Relaxed surfaces of Zr3O (R32)

Miller indices refer to the conventional cell with roughly a = 5.7 Å, c = 31.2 Å. A slab's termination, or an adsorbate's site, needn't be the most stable one. Unless it was free, the lattice is the bulk crystal's, which may come from another functional.

A (11-26) slab (16 O and 48 Zr atoms), relaxed in r2SCAN with the first 30 atoms held:
64
Lattice="9.792 0 0 3.264 11.8274 0 0 0 24.9271" pbc="T T F"
Zr 1.596 1.895 10.987
Zr 4.937 1.891 10.995
Zr 6.487 7.819 11.003
Zr 9.828 7.824 10.995
Zr 8.155 1.861 11.05
Zr 3.269 7.789 11.058
O 9.792 0.302 11.224
O 4.896 6.208 11.219
Zr 3.264 4.64 11.395
Zr 6.495 4.612 11.446
Zr 9.825 4.612 11.446
Zr 4.896 10.56 11.383
Zr 8.115 10.523 11.451
Zr 11.469 10.523 11.451
O 6.528 2.584 12.466
O 11.424 8.49 12.461
Zr 3.259 0.51 13.533
Zr 6.492 0.544 13.47
Zr 9.834 0.54 13.478
Zr 8.165 6.438 13.541
Zr 4.932 6.472 13.478
Zr 11.383 6.468 13.486
O 9.792 4.857 13.702
O 8.16 10.778 13.707
Zr 1.599 3.261 13.928
Zr 4.929 3.261 13.928
Zr 8.16 3.288 13.878
Zr 3.219 9.171 13.934
Zr 6.573 9.171 13.934
Zr 9.792 9.209 13.866
O 6.575 5.19 7.8
Zr 6.45 3.273 8.502
O 4.877 1.661 8.594
Zr 9.799 3.214 8.65
O 9.815 7.582 8.593
Zr 4.904 9.204 8.614
Zr 3.272 3.219 8.717
Zr 8.188 9.137 8.678
Zr 11.459 9.154 8.681
Zr 8.162 6.008 8.867
Zr 3.359 0.041 9.032
Zr 9.791 0.005 8.988
Zr 4.968 5.929 8.955
Zr 11.307 5.955 9.025
Zr 6.494 0.023 9.074
O 1.632 3.951 10.002
O 6.545 9.852 9.995
O 1.639 1.223 14.926
O 6.518 7.118 14.933
Zr 6.437 5.102 15.892
Zr 4.8 11.028 15.89
Zr 11.471 11.023 15.864
Zr 8.214 11.07 15.931
Zr 9.876 5.136 15.962
Zr 3.278 5.071 16.114
Zr 3.285 1.931 16.228
Zr 8.204 7.838 16.231
Zr 4.911 7.86 16.234
Zr 6.514 1.903 16.265
Zr 9.784 1.893 16.302
O 4.913 3.492 16.329
O 3.299 9.419 16.341
Zr 11.564 7.77 16.425
O 1.632 5.853 17.151

A (11-26) slab (16 O and 48 Zr atoms), relaxed in r2SCAN with the first 33 atoms held:
64
Lattice="9.792 0 0 3.264 11.8274 0 0 0 24.9271" pbc="T T F"
O 6.575 5.19 6.55
O 4.877 1.661 7.344
Zr 6.45 3.273 7.252
O 9.815 7.582 7.343
Zr 9.799 3.214 7.4
Zr 8.188 9.137 7.428
Zr 4.904 9.204 7.364
Zr 11.459 9.154 7.431
Zr 3.272 3.219 7.467
Zr 8.162 6.008 7.617
Zr 9.791 0.005 7.738
Zr 4.968 5.929 7.705
Zr 3.359 0.041 7.782
Zr 6.494 0.023 7.824
Zr 11.307 5.955 7.775
O 6.545 9.852 8.745
O 1.632 3.951 8.752
Zr 1.596 1.895 9.737
Zr 4.937 1.891 9.745
Zr 9.828 7.824 9.745
Zr 8.155 1.861 9.8
Zr 3.269 7.789 9.808
Zr 6.487 7.819 9.753
O 9.792 0.302 9.974
O 4.896 6.208 9.969
Zr 3.264 4.64 10.145
Zr 4.896 10.56 10.133
Zr 6.495 4.612 10.196
Zr 9.825 4.612 10.196
Zr 8.115 10.523 10.201
Zr 11.469 10.523 10.201
O 6.528 2.584 11.216
O 11.424 8.49 11.211
Zr 6.495 0.551 12.203
Zr 9.88 0.57 12.217
Zr 4.893 6.442 12.235
Zr 11.366 6.486 12.244
Zr 3.278 0.53 12.271
Zr 8.139 6.417 12.29
O 9.78 4.863 12.489
O 8.182 10.792 12.464
Zr 1.622 3.312 12.748
Zr 4.969 3.28 12.7
Zr 8.187 3.255 12.66
Zr 3.236 9.179 12.686
Zr 6.569 9.204 12.696
Zr 9.775 9.191 12.651
O 1.671 1.244 13.683
O 6.5 7.121 13.672
Zr 4.818 11.04 14.637
Zr 11.494 11.05 14.59
Zr 6.43 5.116 14.66
Zr 9.87 5.165 14.737
Zr 8.237 11.087 14.685
Zr 3.282 5.075 14.893
Zr 3.322 1.932 14.991
Zr 6.54 1.906 15.032
Zr 8.188 7.838 14.981
Zr 4.913 7.87 14.985
Zr 9.817 1.9 15.067
O 4.934 3.497 15.106
O 3.305 9.439 15.09
Zr 11.571 7.795 15.187
O 1.635 5.878 15.914

A (11-26) slab with H added as an adsorbate (1 H, 16 O and 48 Zr atoms), relaxed in r2SCAN with the first 33 atoms held:
65
Lattice="9.792 0 0 3.264 11.8274 0 0 0 24.9271" pbc="T T F"
O 1.632 5.853 6.526
O 4.913 3.492 7.348
Zr 11.564 7.77 7.252
O 3.299 9.419 7.336
Zr 3.285 1.931 7.449
Zr 6.514 1.903 7.412
Zr 9.784 1.893 7.375
Zr 8.204 7.838 7.446
Zr 4.911 7.86 7.443
Zr 3.278 5.071 7.563
Zr 9.876 5.136 7.715
Zr 8.214 11.07 7.746
Zr 6.437 5.102 7.785
Zr 4.8 11.028 7.787
Zr 11.471 11.023 7.813
O 6.518 7.118 8.745
O 1.639 1.223 8.751
Zr 1.599 3.261 9.749
Zr 4.929 3.261 9.749
Zr 3.219 9.171 9.743
Zr 6.573 9.171 9.743
Zr 8.16 3.288 9.799
Zr 9.792 9.209 9.811
O 9.792 4.857 9.975
O 8.16 10.778 9.971
Zr 3.259 0.51 10.144
Zr 8.165 6.438 10.136
Zr 6.492 0.544 10.207
Zr 9.834 0.54 10.199
Zr 4.932 6.472 10.199
Zr 11.383 6.468 10.191
O 6.528 2.584 11.211
O 11.424 8.49 11.216
Zr 6.465 4.591 12.215
Zr 9.814 4.637 12.242
Zr 8.081 10.511 12.208
Zr 11.483 10.518 12.218
Zr 3.257 4.658 12.278
Zr 4.901 10.533 12.299
O 9.785 0.289 12.464
O 4.888 6.202 12.492
Zr 1.607 1.863 12.695
Zr 4.955 1.878 12.689
Zr 8.19 1.886 12.651
Zr 3.286 7.812 12.653
Zr 6.518 7.762 12.74
Zr 9.858 7.842 12.714
O 1.641 3.939 13.67
O 6.556 9.821 13.702
Zr 3.369 0.035 14.645
Zr 9.762 11.817 14.579
Zr 9.782 -0.001 14.674
Zr 4.98 5.908 14.746
Zr 11.324 5.941 14.668
Zr 8.185 6.008 14.816
Zr 3.296 3.213 14.954
Zr 9.842 3.196 15.046
Zr 8.216 9.15 15.023
O 4.902 1.64 15.082
O 9.838 7.593 15.102
Zr 11.477 9.126 15.056
Zr 4.949 9.18 15.071
Zr 6.481 3.238 15.186
O 6.602 5.161 15.866
H 3.286 10.106 15.975

A (11-26) slab with H added as an adsorbate (1 H, 16 O and 48 Zr atoms), relaxed in r2SCAN with the first 33 atoms held:
65
Lattice="9.792 0 0 3.264 11.8274 0 0 0 24.9271" pbc="T T F"
O 6.575 5.19 6.55
O 4.877 1.661 7.344
Zr 6.45 3.273 7.252
O 9.815 7.582 7.343
Zr 9.799 3.214 7.4
Zr 8.188 9.137 7.428
Zr 4.904 9.204 7.364
Zr 11.459 9.154 7.431
Zr 3.272 3.219 7.467
Zr 8.162 6.008 7.617
Zr 9.791 0.005 7.738
Zr 4.968 5.929 7.705
Zr 3.359 0.041 7.782
Zr 6.494 0.023 7.824
Zr 11.307 5.955 7.775
O 6.545 9.852 8.745
O 1.632 3.951 8.752
Zr 1.596 1.895 9.737
Zr 4.937 1.891 9.745
Zr 9.828 7.824 9.745
Zr 8.155 1.861 9.8
Zr 3.269 7.789 9.808
Zr 6.487 7.819 9.753
O 9.792 0.302 9.974
O 4.896 6.208 9.969
Zr 3.264 4.64 10.145
Zr 4.896 10.56 10.133
Zr 6.495 4.612 10.196
Zr 9.825 4.612 10.196
Zr 8.115 10.523 10.201
Zr 11.469 10.523 10.201
O 6.528 2.584 11.216
O 11.424 8.49 11.211
Zr 6.492 0.554 12.217
Zr 9.873 0.562 12.219
Zr 4.891 6.44 12.238
Zr 11.367 6.478 12.228
Zr 3.27 0.525 12.263
Zr 8.141 6.416 12.289
O 9.777 4.862 12.483
O 8.184 10.793 12.46
Zr 1.626 3.315 12.735
Zr 4.967 3.273 12.7
Zr 8.188 3.256 12.655
Zr 3.244 9.181 12.676
Zr 6.572 9.2 12.692
Zr 9.773 9.195 12.654
O 1.665 1.253 13.687
O 6.506 7.122 13.672
Zr 4.825 11.035 14.626
Zr 11.468 11.037 14.618
Zr 6.436 5.121 14.66
Zr 9.872 5.158 14.73
Zr 8.188 11.093 14.681
Zr 3.281 5.063 14.875
Zr 3.318 1.92 15
Zr 4.924 7.876 14.991
Zr 8.195 7.851 14.979
Zr 6.554 1.929 15.05
Zr 9.821 1.915 15.051
O 4.94 3.479 15.093
O 3.316 9.44 15.094
Zr 11.59 7.804 15.182
H 8.176 0.943 15.927
O 1.638 5.885 15.891
